Relaxed crystal structures

LiNd2HO3 (Immm), relaxed in r2SCAN:
{"group": "Immm", "cell": {"a": 3.488, "b": 3.686, "c": 12.671}, "sites": [["Li", "2a", 0, 0, 0], ["Nd", "4i", 0, 0, 0.3642], ["O", "2d", 0.5, 0, 0.5], ["O", "4i", 0, 0, 0.1761], ["H", "2b", 0, 0.5, 0.5]]}

Nd3Mg2Sb3O14 (R-3m), relaxed in r2SCAN:
{"group": "R-3m", "cell": {"a": 7.441, "c": 17.55}, "sites": [["Mg", "3a", 0, 0, 0], ["Mg", "3b", 0, 0, 0.5], ["Nd", "9e", 0.5, 0, 0], ["Sb", "9d", 0.5, 0, 0.5], ["O", "6c", 0, 0, 0.3877], ["O", "18h", 0.5332, 0.4668, 0.1453], ["O", "18h", 0.1434, 0.8566, 0.9425]]}

PbNd3MgSb3O14 (R-3m), relaxed in r2SCAN:
{"group": "R-3m", "cell": {"a": 7.549, "c": 17.928}, "sites": [["Mg", "3a", 0, 0, 0], ["Pb", "3b", 0, 0, 0.5], ["Nd", "9e", 0.5, 0, 0], ["Sb", "9d", 0.5, 0, 0.5], ["O", "6c", 0, 0, 0.369], ["O", "18h", 0.5366, 0.4634, 0.1431], ["O", "18h", 0.1408, 0.8592, 0.9403]]}

PbNd3Hf3SbO14 (P3121), relaxed in r2SCAN:
{"group": "P3_121", "cell": {"a": 7.549, "c": 18.583}, "sites": [["Hf", "3a", 0.3399, 0, "1/3"], ["Pb", "3a", 0.8325, 0, "1/3"], ["Nd", "6c", 0.1666, 0.663, -0.002], ["Nd", "3b", 0.3154, 0, "5/6"], ["Sb", "3b", 0.8243, 0, "5/6"], ["Hf", "6c", 0.1727, 0.6707, 0.4992], ["O", "6c", 0.661, 0.6534, 0.3778], ["O", "6c", 0.8015, 0.5236, 0.9448], ["O", "6c", 0.7864, 0.929, 0.9376], ["O", "6c", 0.3903, 0.5322, 0.9415], ["O", "6c", 0.8643, 0.4791, 0.4757], ["O", "6c", 0.8815, 0.0759, 0.4811], ["O", "6c", 0.272, 0.4645, 0.4728]]}

PbNd3Sn3TaO14 (P3121), relaxed in r2SCAN:
{"group": "P3_121", "cell": {"a": 7.577, "c": 18.192}, "sites": [["Sn", "3a", 0.3404, 0, "1/3"], ["Nd", "3a", 0.8363, 0, "1/3"], ["Nd", "6c", 0.165, 0.6609, -0.0022], ["Pb", "3b", 0.3317, 0, "5/6"], ["Ta", "3b", 0.8309, 0, "5/6"], ["Sn", "6c", 0.1682, 0.6692, 0.4995], ["O", "6c", 0.6715, 0.6677, 0.3684], ["O", "6c", 0.801, 0.5262, 0.9451], ["O", "6c", 0.799, 0.9298, 0.9403], ["O", "6c", 0.3857, 0.5229, 0.9442], ["O", "6c", 0.8685, 0.4678, 0.4718], ["O", "6c", 0.8797, 0.0775, 0.4737], ["O", "6c", 0.257, 0.4562, 0.4744]]}

PbNd3Sn3TaO14 (P3121), relaxed in r2SCAN:
{"group": "P3_121", "cell": {"a": 7.526, "c": 18.456}, "sites": [["Sn", "3a", 0.34, 0, "1/3"], ["Pb", "3a", 0.8195, 0, "1/3"], ["Nd", "6c", 0.1608, 0.6655, -0.0004], ["Nd", "3b", 0.3125, 0, "5/6"], ["Ta", "3b", 0.8245, 0, "5/6"], ["Sn", "6c", 0.1739, 0.6714, 0.4992], ["O", "6c", 0.66, 0.6536, 0.3777], ["O", "6c", 0.7997, 0.5242, 0.9444], ["O", "6c", 0.7779, 0.9243, 0.9377], ["O", "6c", 0.3866, 0.5302, 0.9422], ["O", "6c", 0.8661, 0.4788, 0.4744], ["O", "6c", 0.8799, 0.0754, 0.4818], ["O", "6c", 0.2705, 0.4658, 0.4721]]}

Nd3HgHf3SbO14 (P3121), relaxed in r2SCAN:
{"group": "P3_121", "cell": {"a": 7.48, "c": 18.574}, "sites": [["Hf", "3a", 0.3409, 0, "1/3"], ["Hg", "3a", 0.8443, 0, "1/3"], ["Nd", "6c", 0.1623, 0.6564, -0.0016], ["Nd", "3b", 0.2964, 0, "5/6"], ["Sb", "3b", 0.8114, 0, "5/6"], ["Hf", "6c", 0.1801, 0.6763, 0.4989], ["O", "6c", 0.6888, 0.6941, 0.3732], ["O", "6c", 0.8001, 0.5152, 0.9473], ["O", "6c", 0.7773, 0.9302, 0.9374], ["O", "6c", 0.3966, 0.5376, 0.9382], ["O", "6c", 0.8684, 0.4885, 0.4734], ["O", "6c", 0.8934, 0.0921, 0.4852], ["O", "6c", 0.2933, 0.4797, 0.4704]]}

PbNd3Sn3TaO14 (C2/c), relaxed in r2SCAN:
{"group": "C2/c", "cell": {"a": 12.906, "b": 7.587, "c": 14.911, "beta": 124.32}, "sites": [["Sn", "4e", 0, -0.0036, 0.25], ["Pb", "4e", 0, 0.5137, 0.25], ["Nd", "8f", 0.2464, 0.2494, 0.2479], ["Sn", "4a", 0, 0, 0], ["Ta", "4d", 0.25, 0.25, 0.5], ["Sn", "4c", 0.25, 0.25, 0], ["Nd", "4b", 0, 0.5, 0], ["O", "8f", 0.9177, 0.0003, 0.3348], ["O", "8f", 0.1291, 0.7964, 0.3356], ["O", "8f", 0.1312, 0.1908, 0.3435], ["O", "8f", 0.8685, 0.5034, 0.3161], ["O", "8f", 0.1791, 0.4937, 0.4678], ["O", "8f", 0.8723, 0.7992, 0.4619], ["O", "8f", 0.8786, 0.2089, 0.4613]]}

PbNd3Sn3TaO14 (P21), relaxed in r2SCAN:
{"group": "P2_1", "cell": {"a": 7.89, "b": 5.642, "c": 13.669, "beta": 98.58}, "sites": [["Pb", "2a", 0.2732, 0.2564, 0.1212], ["Nd", "2a", 0.7719, 0.2667, 0.0912], ["Nd", "2a", 0.3564, 0.7605, 0.4057], ["Nd", "2a", 0.8607, 0.8265, 0.4332], ["Sn", "2a", 0.029, 0.7652, 0.1137], ["Ta", "2a", 0.5278, 0.7703, 0.1162], ["Sn", "2a", 0.0767, 0.2693, 0.3154], ["Sn", "2a", 0.5856, 0.2814, 0.319], ["O", "2a", 0.7706, 0.8416, 0.1061], ["O", "2a", 0.2787, 0.7036, 0.0879], ["O", "2a", 0.0361, 0.0363, 0.0099], ["O", "2a", 0.4732, 0.0229, 0.011], ["O", "2a", 0.1211, 0.9833, 0.2236], ["O", "2a", 0.5091, 0.975, 0.2217], ["O", "2a", 0.0055, 0.4587, 0.1856], ["O", "2a", 0.5843, 0.4692, 0.1823], ["O", "2a", 0.0823, 0.5444, 0.4126], ["O", "2a", 0.627, 0.5815, 0.3918], ["O", "2a", 0.1325, 0.0486, 0.4302], ["O", "2a", 0.5888, 0.0681, 0.4394], ["O", "2a", 0.3279, 0.3766, 0.3035], ["O", "2a", 0.823, 0.1655, 0.2989]]}
